Relaxed structures from a DFT study of Cr on Hf's site in HfO2 (P21/c)

They can include metastable forms, forms that only their symmetry keeps from distorting, and reference structures, such as a clean host or a free molecule. Many lattices were held, and may come from another functional. Learned potentials proposed many of the starting structures, and made any amorphous part.

A supercell with the defect (1 Cr, 47 Hf and 96 O atoms, charge +1, net moment 3 μB), relaxed in HSE06:
144
Lattice="-4.2489 10.3633 -5.2169 4.2489 10.3633 5.2169 11.0918 -5.1816 -5.2374" pbc="T T T"
Cr 7.908 5.329 -8.706
O 6.27 6.451 -8.063
O 6.732 3.889 -7.736
O 6.623 9.018 -7.712
O 3.398 6.077 -7.053
O 8.524 6.056 -7.062
O 8.485 0.859 -7.027
O 8.484 11.23 -7.049
Hf 5.114 4.974 -6.788
Hf 5.077 10.161 -6.742
Hf 7.318 2.381 -6.312
Hf 2.202 7.558 -6.314
Hf 7.32 7.563 -6.339
O 9.048 -1.751 -6.033
O 3.917 3.485 -6.03
O 9.038 3.462 -6.03
O 9.025 8.648 -6.029
O -1.206 8.664 -5.998
O 3.905 8.654 -6.025
O 10.623 -3.772 -5.547
O 10.853 1.253 -5.351
O 5.755 6.455 -5.392
O 10.873 11.673 -5.359
O 5.745 1.262 -5.343
O 10.858 6.439 -5.344
O 0.61 6.456 -5.33
O 0.591 11.616 -5.326
O 5.744 11.63 -5.34
O 6.224 3.932 -5.122
O 1.106 9.107 -5.109
O 6.224 9.114 -5.118
O 8.062 6.887 -4.46
O 8.049 1.724 -4.426
O 2.943 6.885 -4.434
O -2.421 11.906 -4.389
O 2.922 12.081 -4.424
O 8.077 12.097 -4.432
Hf 4.655 2.809 -4.155
Hf -0.45 7.961 -4.154
Hf 4.661 7.992 -4.151
Hf 9.814 13.238 -4.159
Hf 9.749 -2.36 -4.104
Hf 9.766 2.8 -4.141
Hf 9.762 7.999 -4.148
Hf -0.484 13.151 -4.105
Hf 4.648 13.176 -4.143
Hf 6.865 0.224 -3.703
Hf 11.979 0.21 -3.71
Hf 1.768 5.394 -3.7
Hf 6.881 5.401 -3.713
Hf 11.982 5.399 -3.708
Hf 1.761 10.576 -3.704
Hf 6.891 10.599 -3.711
Hf 11.987 10.591 -3.701
Hf 6.875 15.765 -3.701
O 8.582 -0.856 -3.416
O 3.457 4.276 -3.386
O 8.59 4.305 -3.42
O -1.741 9.48 -3.371
O 3.467 9.483 -3.42
O 8.595 9.493 -3.419
O 3.462 14.67 -3.403
O 8.59 14.667 -3.418
O 5.301 1.336 -2.73
O 10.424 1.328 -2.734
O 0.201 6.504 -2.727
O 5.303 6.502 -2.749
O 10.42 6.522 -2.737
O 0.16 11.674 -2.732
O 5.307 11.7 -2.739
O 10.436 11.738 -2.737
O 5.31 16.877 -2.724
O 5.782 -1.334 -2.506
O 0.669 3.832 -2.498
O 5.78 3.848 -2.494
O 10.898 3.844 -2.508
O 0.617 9.02 -2.517
O 5.782 9.026 -2.512
O 10.906 9.04 -2.506
O 0.65 14.188 -2.505
O 5.779 14.218 -2.505
O 2.508 0.885 -1.83
O 7.606 0.88 -1.813
O 2.499 6.033 -1.81
O 12.722 6.042 -1.837
O 7.624 6.065 -1.838
O 2.482 11.226 -1.815
O 7.621 11.244 -1.827
O 2.495 16.437 -1.815
Hf 4.221 -0.215 -1.539
Hf 4.209 4.945 -1.526
Hf -0.889 4.96 -1.521
Hf 9.331 4.962 -1.539
Hf -0.86 10.14 -1.482
Hf 4.221 10.146 -1.542
Hf 9.335 10.156 -1.538
Hf -0.893 15.34 -1.521
Hf 4.216 15.333 -1.536
Hf 1.325 2.365 -1.127
Hf 6.431 2.374 -1.086
Hf 11.563 2.37 -1.087
Hf 1.328 7.541 -1.086
Hf 6.447 7.556 -1.105
Hf 11.546 7.552 -1.095
Hf 1.33 12.739 -1.081
Hf 6.451 12.745 -1.101
Hf 1.343 17.938 -1.09
O 13.293 3.442 -0.831
O 8.137 3.477 -0.798
O 3.038 8.634 -0.819
O 8.156 8.654 -0.809
O 3.033 13.833 -0.807
O 3.004 3.422 -0.748
O 4.883 6.426 -0.136
O 9.985 6.436 -0.128
O 4.877 11.625 -0.135
O 0.238 3.917 0.132
O 5.301 3.903 0.132
O 10.464 3.926 0.102
O 0.251 9.101 0.116
O 5.346 9.106 0.095
O 10.468 9.109 0.098
O 0.233 14.313 0.115
O 5.347 14.3 0.101
O 0.225 19.692 0.135
O 2.081 6.867 0.781
O 7.184 6.893 0.783
O 12.279 6.917 0.797
O 2.069 12.084 0.798
O 7.192 12.076 0.773
O 2.064 17.29 0.811
Hf 3.791 7.969 1.057
Hf 8.9 7.987 1.068
Hf 3.783 13.173 1.068
Hf 6.004 5.398 1.514
Hf 6.016 10.578 1.497
O 2.571 4.247 1.834
O 2.6 9.464 1.787
O 7.717 9.479 1.805
O 2.615 14.683 1.805
O 4.434 6.494 2.476
O 4.45 11.687 2.466
O 4.921 9.005 2.703
Hf 3.338 10.098 3.642
